Relaxed structures: Pm-3m TbMg(100) on Fm-3m CdF2(111)

5 cells of TbMg(100) on 6 of CdF2(111), with [010] along [10-1]; the film is strained by +4.3% and +0.4% in the plane and −2.6% along its normal. The learned potential PET-MAD placed the film on the substrate, for up to three pairs of terminations. DFT then relaxed up to 6 Å on each side of the interface, with the rest of the substrate held and the rest of the film rigid, and the same atoms of each slab alone.

The interface (36 Cd, 72 F, 20 Mg and 20 Tb atoms), relaxed in r2SCAN+rVV10:
148
Lattice="3.8031 0 0 0 19.7617 0 0 0 46.08" pbc="T T F"
F 0.002 0.004 6.844
F 1.903 3.297 6.844
F 0.002 6.591 6.844
F 1.903 9.885 6.844
F 0.002 13.178 6.844
F 1.903 16.472 6.844
Cd 1.905 1.1 7.623
Cd 0.004 4.394 7.623
Cd 1.905 7.687 7.623
Cd 0.004 10.981 7.623
Cd 1.905 14.275 7.623
Cd 0.004 17.568 7.623
F 0.002 2.197 8.418
F 1.904 5.491 8.418
F 0.002 8.784 8.418
F 1.904 12.078 8.418
F 0.002 15.372 8.418
F 1.904 18.665 8.418
F 1.903 1.099 9.962
F 0.001 4.393 9.962
F 1.903 7.686 9.962
F 0.001 10.98 9.962
F 1.903 14.273 9.962
F 0.001 17.567 9.962
Cd 0.001 2.196 10.724
Cd 1.902 5.489 10.724
Cd 0.001 8.783 10.724
Cd 1.902 12.077 10.724
Cd 0.001 15.37 10.724
Cd 1.902 18.664 10.724
F 0 0 11.507
F 1.901 3.293 11.507
F 0 6.587 11.507
F 1.901 9.88 11.507
F 0 13.174 11.507
F 1.901 16.468 11.507
F 0 2.196 13.046
F 1.902 5.489 13.046
F 0 8.783 13.046
F 1.902 12.077 13.046
F 0 15.37 13.046
F 1.902 18.664 13.046
Cd 0 0 13.822
Cd 1.902 3.294 13.822
Cd 0 6.587 13.822
Cd 1.902 9.881 13.822
Cd 0 13.174 13.822
Cd 1.902 16.468 13.822
F 1.902 1.098 14.599
F 0 4.391 14.599
F 1.902 7.685 14.599
F 0 10.979 14.599
F 1.902 14.272 14.599
F 0 17.566 14.599
F 0 0 16.151
F 1.902 3.294 16.151
F 0 6.587 16.151
F 1.902 9.881 16.151
F 0 13.174 16.151
F 1.902 16.468 16.151
Cd 1.902 1.098 16.928
Cd 0 4.391 16.928
Cd 1.902 7.685 16.928
Cd 0 10.979 16.928
Cd 1.902 14.272 16.928
Cd 0 17.566 16.928
F 0 2.196 17.704
F 1.902 5.489 17.704
F 0 8.783 17.704
F 1.902 12.077 17.704
F 0 15.37 17.704
F 1.902 18.664 17.704
F 0.012 4.383 19.197
F 1.905 1.074 19.288
F 1.905 7.752 19.315
F 3.795 10.933 19.294
F 3.802 17.502 19.267
F 1.898 14.354 19.388
Cd 1.918 5.518 19.896
Cd 0.009 2.195 19.986
Cd 1.895 12.04 20.04
Cd 1.901 18.626 19.969
Cd 3.798 8.804 20.129
Cd 3.8 15.41 20.13
F 1.914 3.348 20.664
F 0.024 6.473 20.717
F 3.798 13.103 20.808
F 0.002 19.655 20.834
F 1.879 9.918 21.03
F 1.899 16.676 21.114
F 0.039 2.661 22.49
F 3.753 8.413 22.455
F 3.797 15.278 22.485
F 1.892 12.2 22.638
Cd 1.92 3.989 22.838
Cd 3.762 0.519 22.953
Cd 3.72 6.202 23.01
Cd 3.794 13.21 23.064
Cd 1.866 9.59 23.42
F 1.862 19.124 23.412
Cd 1.895 16.552 23.491
F 1.796 7.03 24.146
F 3.758 11.873 24.934
F 1.849 13.626 25.031
F 3.767 19.419 25.105
F 1.868 1.363 25.359
F 3.773 3.771 25.448
Tb 1.865 18.883 25.872
F 3.725 6.599 26.007
Tb 1.856 11.484 25.955
Tb 1.827 7.757 26.195
Tb 1.869 3.255 26.309
Tb 1.854 15.295 26.453
Mg 3.749 5.688 28.153
Mg 3.748 9.638 28.198
Mg 3.758 17.355 28.225
Mg 3.758 1.391 28.431
Mg 3.754 13.321 28.355
Tb 1.851 3.609 29.963
Tb 1.849 7.553 30.055
Tb 1.85 11.441 30.111
Tb 1.853 15.382 30.102
Tb 1.855 19.245 30.084
Mg 3.753 1.562 31.885
Mg 3.753 5.515 31.885
Mg 3.753 9.467 31.885
Mg 3.753 13.419 31.885
Mg 3.753 17.372 31.885
Tb 1.852 3.538 33.729
Tb 1.852 7.491 33.729
Tb 1.852 11.443 33.729
Tb 1.852 15.395 33.729
Tb 1.852 19.348 33.729
Mg 3.754 1.562 35.553
Mg 3.754 5.514 35.553
Mg 3.754 9.467 35.553
Mg 3.754 13.419 35.553
Mg 3.754 17.372 35.553
Tb 1.849 3.538 37.419
Tb 1.849 7.49 37.419
Tb 1.849 11.442 37.419
Tb 1.849 15.395 37.419
Tb 1.849 19.347 37.419
Mg 3.753 1.561 39.302
Mg 3.753 5.513 39.302
Mg 3.753 9.466 39.302
Mg 3.753 13.418 39.302
Mg 3.753 17.37 39.302

The strained slab of Pm-3m TbMg(100) alone (20 Mg and 20 Tb atoms), relaxed in r2SCAN+rVV10:
40
Lattice="3.8031 0 0 0 19.7617 0 0 0 25.92" pbc="T T F"
Tb 1.859 3.524 6.515
Tb 1.859 7.476 6.515
Tb 1.859 11.428 6.515
Tb 1.859 15.381 6.515
Tb 1.859 19.333 6.515
Mg 3.763 1.549 8.287
Mg 3.763 5.501 8.287
Mg 3.763 9.453 8.287
Mg 3.763 13.406 8.287
Mg 3.763 17.358 8.287
Tb 1.857 3.524 10.137
Tb 1.857 7.476 10.137
Tb 1.857 11.428 10.137
Tb 1.857 15.381 10.137
Tb 1.857 19.333 10.137
Mg 3.763 1.545 11.989
Mg 3.763 5.498 11.989
Mg 3.763 9.45 11.989
Mg 3.763 13.402 11.989
Mg 3.763 17.355 11.989
Tb 1.861 3.522 13.833
Tb 1.861 7.474 13.833
Tb 1.861 11.426 13.833
Tb 1.861 15.379 13.833
Tb 1.861 19.331 13.833
Mg 3.764 1.545 15.657
Mg 3.764 5.497 15.657
Mg 3.764 9.45 15.657
Mg 3.764 13.402 15.657
Mg 3.764 17.355 15.657
Tb 1.859 3.521 17.522
Tb 1.859 7.473 17.522
Tb 1.859 11.426 17.522
Tb 1.859 15.378 17.522
Tb 1.859 19.33 17.522
Mg 3.762 1.544 19.405
Mg 3.762 5.496 19.405
Mg 3.762 9.449 19.405
Mg 3.762 13.401 19.405
Mg 3.762 17.353 19.405
